Relaxed structures: In0.3125Al0.6875As/In0.0625Al0.625Ga0.3125As on In0.5625Al0.4375P(110)

Each layer is strained to the substrate's lattice, and an alloy is one quasirandom cell.

Bulk In0.3125Al0.6875As, strained in its (110) plane (11 Al, 16 As and 5 In atoms), relaxed in r2SCAN+rVV10:
32
Lattice="8.0624 0 0 0 11.402 0 0 0 8.279" pbc="T T T"
As 2.016 9.875 0.933
In 4.067 0.025 1.041
In 8.025 0.014 1.044
As 6.031 4.267 1.025
Al 4.059 5.711 1.033
Al 8.029 5.709 1.033
As 6.043 9.762 1.043
As 2.025 4.377 1.135
As 0.002 1.592 3.107
Al 2.036 2.935 3.12
Al 6.028 2.932 3.12
As 4.14 7.004 3.105
As 7.956 7.026 3.113
In 2.029 8.496 3.125
Al 6.034 8.491 3.12
As 4.032 1.5 3.208
As 2.017 4.402 5.072
Al 4.065 0.004 5.172
In 8.029 0.009 5.168
As 6.046 4.29 5.185
Al 4.063 5.713 5.175
Al 8.031 5.715 5.174
As 5.95 9.851 5.163
As 2.11 9.963 5.277
As 4.142 1.436 7.142
As 7.961 1.529 7.246
Al 6.026 2.94 7.23
In 2.042 2.951 7.23
As 4.031 7.063 7.242
As 8.061 7.084 7.231
Al 2.029 8.483 7.225
Al 6.033 8.481 7.227

Bulk In0.0625Al0.625Ga0.3125As, strained in its (110) plane (In0.0625Al0.625Ga0.3125As), relaxed in r2SCAN+rVV10:
{"group": "Pm", "cell": {"a": 8.062, "b": 8.034, "c": 11.402, "beta": 90.0}, "sites": [["Al", "1a", 0.2498, 0, 0.7499], ["Al", "1a", 0.7495, 0, 0.2499], ["Al", "1a", 0.7502, 0, 0.7498], ["Al", "1b", 0.7503, 0.5, 0.7499], ["Al", "2c", 0.5017, 0.2481, 0.9979], ["Al", "2c", 0.9982, 0.2483, 0.5021], ["Al", "2c", 0.9982, 0.2481, 0.998], ["As", "1a", 0.5, 0, 0.1249], ["As", "1a", 0.5014, 0, 0.6274], ["As", "1a", 0.9986, 0, 0.627], ["As", "1a", 0, 0, 0.1252], ["As", "1b", 0.5004, 0.5, 0.6251], ["As", "1b", 0.5116, 0.5, 0.1175], ["As", "1b", 0.9883, 0.5, 0.1178], ["As", "1b", 0.9999, 0.5, 0.625], ["As", "2c", 0.2497, 0.2388, 0.3823], ["As", "2c", 0.25, 0.2498, 0.8752], ["As", "2c", 0.7499, 0.2485, 0.8731], ["As", "2c", 0.7502, 0.2498, 0.3752], ["Ga", "1a", 0.2505, 0, 0.2503], ["Ga", "1b", 0.2502, 0.5, 0.7497], ["Ga", "1b", 0.7495, 0.5, 0.25], ["Ga", "2c", 0.5017, 0.2481, 0.5017], ["In", "1b", 0.2503, 0.5, 0.2496]]}

A superlattice of the two layers (42 Al, 64 As, 10 Ga and 12 In atoms), relaxed in r2SCAN:
128
Lattice="8.0624 0 0 0 11.402 0 0 0 32.6265" pbc="T T T"
In 8.041 0.059 1.003
As 6.04 4.229 1.036
Al 4.046 5.656 1.027
As 2.016 9.891 0.95
In 4.049 0.064 1.054
As 2.022 4.265 1.063
Al 8.047 5.655 1.061
As 6.044 9.822 1.095
As 0.002 1.583 3.11
Al 2.037 2.921 3.12
Al 6.029 2.919 3.142
As 4.136 6.969 3.094
As 7.961 7.003 3.12
In 2.033 8.48 3.126
Al 6.031 8.472 3.122
As 4.032 1.494 3.243
As 2.016 4.394 5.067
As 6.048 4.28 5.202
Al 4.063 5.702 5.181
Al 8.032 5.706 5.188
As 5.947 9.822 5.171
Al 4.067 11.384 5.19
In 8.026 11.386 5.164
As 2.113 9.941 5.285
As 4.146 1.415 7.159
In 2.042 2.928 7.219
Al 6.031 2.921 7.241
As 4.031 7.049 7.25
As 0.001 7.073 7.243
Al 2.03 8.472 7.241
Al 6.033 8.464 7.235
As 7.96 1.502 7.251
As 2.018 9.857 9.235
In 4.066 0.012 9.345
In 8.026 0.001 9.348
As 6.033 4.251 9.313
Al 4.06 5.694 9.316
Al 8.03 5.691 9.313
As 6.043 9.748 9.323
As 2.025 4.36 9.4
As 0.003 1.588 11.413
Al 2.035 2.933 11.389
Al 6.031 2.928 11.415
As 4.143 6.973 11.398
As 7.954 6.996 11.397
In 2.03 8.471 11.427
Al 6.035 8.468 11.389
As 4.032 1.504 11.503
As 2.017 4.369 13.354
As 5.95 9.87 13.395
Al 4.065 0.011 13.467
In 8.028 0.023 13.493
As 6.049 4.246 13.507
Al 4.066 5.687 13.474
Al 8.031 5.693 13.462
As 2.112 9.973 13.559
As 4.142 1.336 15.523
In 2.046 2.877 15.483
As 4.039 7.117 15.488
As 8.058 7.145 15.459
Al 2.032 8.536 15.535
Al 6.034 8.532 15.459
Al 6.03 2.874 15.553
As 7.967 1.433 15.67
As 6.045 4.314 17.548
As 2.02 4.47 17.527
Al 8.033 5.78 17.516
As 6.047 9.898 17.507
As 2.016 9.968 17.542
Al 4.066 11.339 17.53
Ga 4.065 5.777 17.554
Al 8.029 11.339 17.579
As 4.126 1.343 19.532
Ga 6.044 2.861 19.546
As 7.965 1.344 19.571
In 2.015 2.854 19.554
As 8.055 7.148 19.563
As 4.041 7.162 19.581
Ga 2.014 8.563 19.567
Al 6.053 8.565 19.573
As 6.047 4.287 21.562
Ga 4.041 5.727 21.584
Al 8.046 5.732 21.577
As 2.014 9.998 21.574
As 6.045 9.98 21.589
Al 4.043 11.399 21.575
Al 8.048 11.399 21.6
As 2.011 4.362 21.663
As 4.031 1.443 23.57
As 8.06 1.45 23.582
Ga 2.019 2.873 23.594
Al 6.041 2.868 23.575
As 4.04 7.161 23.58
As 8.049 7.157 23.576
Al 2.013 8.56 23.574
Al 6.046 8.559 23.581
As 2.011 4.37 25.524
As 6.047 4.293 25.585
Ga 4.043 5.736 25.583
Al 8.046 5.741 25.582
As 2.014 9.997 25.572
As 6.044 9.967 25.58
Al 4.045 11.391 25.558
Al 8.045 11.391 25.558
As 4.126 1.338 27.589
As 7.965 1.344 27.58
In 2.017 2.849 27.627
Ga 6.042 2.857 27.592
As 4.033 7.16 27.596
As 8.06 7.155 27.6
Ga 2.015 8.573 27.586
Al 6.048 8.575 27.616
As 6.046 4.324 29.576
Ga 4.044 5.75 29.613
Al 8.043 5.754 29.622
As 2.014 9.975 29.614
Al 4.046 11.375 29.615
Al 8.046 11.376 29.596
As 2.011 4.403 29.706
As 6.047 9.943 29.675
As 4.036 1.523 31.516
As 8.056 1.531 31.482
Ga 2.017 2.915 31.633
Al 6.044 2.914 31.58
Al 2.012 8.5 31.592
As 4.038 7.109 31.659
As 8.053 7.096 31.674
Al 6.048 8.505 31.671
